Relaxed structures from a DFT study of N on O's site in amorphous In-Ga-Zn oxide (In:Ga:Zn = 1:4:1)

They can include metastable forms and reference structures, such as a clean host or a free molecule. Learned potentials proposed many of the starting structures, and made any amorphous part.

A periodic cell (Ga48In12NO101Zn12, charge -1), relaxed in HSE06:
174
Lattice="12.8658 0 0 0 12.8658 0 0 0 12.8658" pbc="T T T"
O 4.724 6.337 0.027
O 10.331 1.579 0.095
O 12.557 3.528 0.386
Ga 9.755 6.645 0.361
O 7.41 1.966 0.506
Ga 8.779 0.723 0.645
O 1.765 6.931 0.649
In 6.609 7.091 0.586
O 4.244 0.459 0.746
Ga 7.971 3.879 0.789
Zn 4.695 4.538 0.803
O 11.537 6.917 0.825
Zn 7.61 10.359 0.811
Ga 4.174 11.286 0.764
O 9.641 4.778 0.921
O 0.161 9.254 0.938
O 2.275 11.649 1.069
Ga 5.713 1.559 1.281
Ga 11.582 2.228 1.295
Zn 12.103 5.147 1.299
In 2.045 0.879 1.425
O 6.284 8.942 1.42
O 6.678 5.158 1.517
O 12.825 0.956 1.795
O 3.119 4.524 1.943
N 9.064 10.112 1.967
Ga 1.977 5.921 2.147
O 9.104 6.965 2.201
O 5.353 3.042 2.296
O 9.299 0.431 2.402
O 4.368 10.704 2.544
Ga 12.458 9.58 2.595
O 6.385 0.481 2.701
O 8.159 3.392 2.7
O 11.758 11.336 2.656
Ga 9.883 11.546 2.677
O 11.049 3.077 2.815
O 0.417 5.284 2.812
Ga 9.463 8.588 2.911
O 2.491 2.064 3.037
Ga 5.599 9.372 3.031
Zn 2.496 10.884 3.01
In 9.464 5.066 3.087
O 2.879 7.182 3.201
Ga 3.802 3.368 3.299
Ga 6.529 4.294 3.345
Ga 12.794 12.695 3.257
O 1.183 9.662 3.531
O 11.183 8.792 3.647
O 1.706 12.562 3.628
In 8.091 1.551 3.829
O 5.649 7.736 3.907
O 4.835 4.814 4.063
O 6.435 10.649 4.143
Ga 5.708 12.348 4.084
Ga 4.282 6.506 4.177
O 7.607 5.567 4.325
Ga 11.334 2.274 4.429
Ga 1.965 8.256 4.475
O 8.363 8.643 4.5
O 9.454 11.545 4.533
Ga 2.814 0.949 4.558
O 10.67 5.601 4.601
O 11.827 0.466 4.66
O 4.25 2.143 4.755
O 0.37 7.441 4.761
O 6.906 3.091 4.942
In 12.79 5.395 4.856
Ga 7.251 7.252 5.038
Ga 8.06 10.401 4.956
O 4.048 12.325 4.959
O 9.674 2.069 5.172
O 3.314 9.317 5.225
O 6.816 0.439 5.319
O 12.527 3.272 5.349
Ga 11.962 8.706 5.428
Ga 10.929 11.925 5.596
Ga 5.737 1.972 5.8
O 3.435 6.842 5.772
O 12.126 10.574 5.785
O 1.786 4.801 5.912
Zn 7.709 4.466 6.112
Ga 3.511 10.95 6.112
O 1.926 1.485 6.153
Ga 1.15 3.172 6.406
Ga 10.23 6.029 6.38
O 6.142 7.589 6.508
O 10.655 8.053 6.543
O 8.483 6.76 6.574
Ga 4.435 8.296 6.566
O 1.795 11.48 6.613
O 8.054 10.608 6.772
O 12.005 5.785 6.9
Ga 9.779 2.536 6.989
O 9.45 4.334 6.959
O 0.498 8.618 6.953
Zn 8.003 12.695 7.029
O 4.799 10.09 7.099
O 10.208 12.548 7.128
Ga 2.721 5.894 7.242
Zn 9.08 8.846 7.202
Ga 0.494 10.361 7.425
Ga 1.9 0.254 7.51
O 5.204 2.229 7.503
O 6.494 5.008 7.529
O 8.264 1.705 7.597
Ga 7.178 6.746 7.939
Ga 12.73 7.156 7.866
O 11.254 2.001 7.962
O 3.56 4.439 8.069
O 3.812 7.524 8.128
O 6.347 12.5 8.126
O 0.993 3.207 8.26
O 3.522 12.584 8.259
Ga 5.369 3.924 8.44
In 6.445 10.433 8.351
Ga 11.46 12.818 8.438
O 1.424 6.36 8.527
O 7.636 8.648 8.536
O 12.053 10.911 8.593
O 0.501 0.339 8.651
Ga 5.062 0.84 8.818
Ga 12.151 3.209 8.997
O 1.907 10.003 8.956
Ga 2.57 3.448 9.255
O 11.753 7.685 9.347
Ga 8.014 1.707 9.399
Ga 3.032 8.572 9.371
O 11.23 4.665 9.546
O 7.914 6.377 9.604
Ga 3.09 11.331 9.57
O 3.565 1.991 9.671
O 6.397 2.538 9.7
O 4.327 9.973 9.861
O 9.276 2.809 10.138
O 8.184 0.116 10.239
O 10.989 0.084 10.221
O 5.171 4.755 10.162
In 9.003 4.814 10.328
In 11.923 9.687 10.297
Ga 11.619 6.215 10.449
Zn 1.704 6.114 10.486
O 6.913 10.446 10.463
O 5.269 0.138 10.63
In 8.201 8.356 10.595
O 9.853 9.797 10.631
O 12.547 2.299 10.662
In 0.438 0.211 10.774
O 1.984 4.163 10.841
Zn 4.951 6.498 10.835
O 3.145 7.378 10.775
Zn 9.567 11.679 10.831
O 2.437 12.229 11.017
Zn 10.588 1.797 11.067
Ga 6.05 3.534 11.219
Ga 6.826 12.162 11.236
O 6.054 8.051 11.318
O 0.628 8.738 11.341
O 10.051 6.273 11.364
Ga 5.305 9.726 11.435
In 3.725 1.184 11.589
O 0.138 6.052 11.586
O 12.66 11.347 11.595
Ga 0.81 3.225 11.869
O 7.552 4.343 11.884
O 1.745 1.639 12.336
O 4.927 2.833 12.491
In 1.381 10.388 12.48
O 8.373 7.758 12.615
O 3.58 9.697 12.588
O 8.276 12.062 12.605
O 5.786 11.123 12.665
Ga 0.172 7.608 12.805
Zn 3.329 7.731 12.773
